Relaxed structures: Fd-3m HfW2(100) on Fd-3m Si(100)

1 cell of HfW2(100) on 2 of Si(100), with [01-1] along [001]; the film is strained by +1.6% and +1.6% in the plane and −1.3% along its normal. The learned potential PET-MAD placed the film on the substrate, for up to three pairs of terminations. DFT then relaxed up to 6 Å on each side of the interface, with the rest of the substrate held and the rest of the film rigid, and the same atoms of each slab alone.

The interface (4 H, 7 Hf, 34 Si and 14 W atoms), relaxed in r2SCAN+rVV10:
59
Lattice="3.8403 3.8403 0 -3.8403 3.8403 0 0 0 50.4" pbc="T T F"
H -1.918 5.5 7.502
H 1.923 5.5 7.502
H -1.926 3.691 8.652
H 1.915 3.691 8.652
Si -1.92 2.223 8.876
Si 1.92 2.223 8.876
Si -0.001 1.895 10.167
Si -0.001 5.736 10.167
Si 0 3.818 11.523
Si 0 7.658 11.523
Si -1.921 3.842 12.88
Si 1.92 3.842 12.88
Si -1.92 1.92 14.234
Si 1.92 1.92 14.234
Si 0 1.92 15.592
Si 0 5.76 15.592
Si 0 0 16.95
Si 0 3.84 16.95
Si -1.92 3.84 18.307
Si 1.92 3.84 18.307
Si -1.92 1.92 19.665
Si 1.92 1.92 19.665
Si 0 1.92 21.023
Si 0 5.76 21.023
Si 0 0 22.381
Si 0 3.84 22.381
Si -1.92 3.84 23.738
Si 1.92 3.84 23.738
Si -1.92 1.92 25.096
Si 1.92 1.92 25.096
Si 0.006 2.015 26.441
Si -0.01 5.717 26.471
Si 3.759 3.882 27.656
Si 0.027 3.839 27.951
Si -2.062 3.782 29.14
Si 2.079 3.989 29.356
Si -0.141 6.106 29.63
Si 0.688 1.294 30.76
W -0.045 3.956 30.878
W -1.958 2.031 31.042
Hf 2.79 3.09 32.034
W -1.964 4.036 32.92
W -0.074 2.145 32.987
Hf 0.904 5.01 33.836
W -0.051 0.198 34.791
W 1.881 2.123 34.779
Hf -1.014 3.084 35.715
W 1.873 4.043 36.647
W -0.047 5.963 36.647
Hf 0.913 1.163 37.579
W -1.969 2.12 38.513
W -0.044 4.046 38.514
Hf 2.834 3.082 39.459
W -0.045 2.123 40.374
W -1.967 4.043 40.371
Hf 0.917 5.003 41.293
W -0.059 0.191 42.187
W 1.888 2.139 42.189
Hf -1.009 3.089 42.908

The strained slab of Fd-3m HfW2(100) alone (7 Hf and 14 W atoms), relaxed in r2SCAN+rVV10:
21
Lattice="3.8403 3.8403 0 -3.8403 3.8403 0 0 0 25.6" pbc="T T F"
W 0.01 4.066 6.962
W 1.788 5.855 6.96
Hf 2.819 3.041 7.777
W -0.059 2.078 8.638
W -1.985 4.004 8.639
Hf 0.898 4.96 9.614
W -0.064 0.158 10.525
W 1.86 2.082 10.525
Hf -1.022 3.04 11.465
W 1.858 4 12.386
W -0.062 5.92 12.386
Hf 0.898 1.12 13.319
W -1.984 2.078 14.252
W -0.059 4.003 14.253
Hf 2.818 3.039 15.199
W -0.06 2.08 16.113
W -1.982 4 16.111
Hf 0.902 4.96 17.033
W -0.075 0.148 17.926
W 1.873 2.096 17.928
Hf -1.025 3.046 18.647

The interface (4 H, 7 Hf, 34 Si and 14 W atoms), relaxed in r2SCAN+rVV10:
59
Lattice="3.8403 3.8403 0 -3.8403 3.8403 0 0 0 50.4" pbc="T T F"
H -1.918 5.5 7.304
H 1.923 5.5 7.304
H -1.926 3.691 8.454
H 1.915 3.691 8.454
Si -1.92 2.223 8.678
Si 1.92 2.223 8.678
Si -0.001 1.895 9.969
Si -0.001 5.736 9.969
Si 0 3.818 11.326
Si 0 7.658 11.326
Si -1.921 3.842 12.682
Si 1.92 3.842 12.682
Si -1.92 1.92 14.036
Si 1.92 1.92 14.036
Si 0 1.92 15.394
Si 0 5.76 15.394
Si 0 0 16.752
Si 0 3.84 16.752
Si -1.92 3.84 18.11
Si 1.92 3.84 18.11
Si -1.92 1.92 19.467
Si 1.92 1.92 19.467
Si 0 1.92 20.825
Si 0 5.76 20.825
Si 0 0 22.183
Si 0 3.84 22.183
Si -1.92 3.84 23.541
Si 1.92 3.84 23.541
Si -1.92 1.92 24.898
Si 1.92 1.92 24.898
Si -0.011 5.765 26.24
Si 0.019 1.912 26.27
Si 0.012 3.861 27.596
Si -0.004 7.659 27.63
Si -1.908 3.734 28.946
Si 1.928 3.938 29.008
Si 1.439 1.94 30.053
Si 1.948 5.684 30.611
Hf -0.623 4.227 31.369
W 2.254 3.36 32.037
W 0.207 1.361 32.142
Hf 1.23 6.234 33.143
W -1.627 5.269 33.938
W 0.308 3.332 33.953
Hf 3.155 4.316 34.901
W -1.627 3.354 35.837
W 0.287 5.264 35.831
Hf 1.252 2.393 36.756
W 2.212 5.273 37.688
W 0.292 7.193 37.688
Hf -0.668 4.312 38.641
W 0.292 1.432 39.566
W 2.214 3.353 39.566
Hf 1.255 6.232 40.502
W 0.301 3.347 41.44
W -1.626 5.275 41.441
Hf 3.177 4.313 42.292
W -1.699 3.287 43.123
W 0.371 5.352 43.117

The strained slab of Fd-3m HfW2(100) alone (7 Hf and 14 W atoms), relaxed in r2SCAN+rVV10:
21
Lattice="3.8403 3.8403 0 -3.8403 3.8403 0 0 0 25.6" pbc="T T F"
Hf -0.644 4.326 6.955
W 0.283 1.411 7.701
W 2.271 3.399 7.701
Hf 1.277 6.245 8.621
W 0.321 3.361 9.476
W -1.607 5.289 9.477
Hf 3.197 4.325 10.415
W -1.598 3.37 11.358
W 0.312 5.28 11.358
Hf 1.277 2.405 12.279
W 2.237 5.285 13.211
W 0.317 7.205 13.211
Hf -0.642 4.324 14.164
W 0.318 1.444 15.089
W 2.239 3.365 15.089
Hf 1.281 6.244 16.025
W 0.327 3.358 16.963
W -1.6 5.287 16.964
Hf 3.202 4.325 17.815
W -1.674 3.298 18.646
W 0.396 5.364 18.64
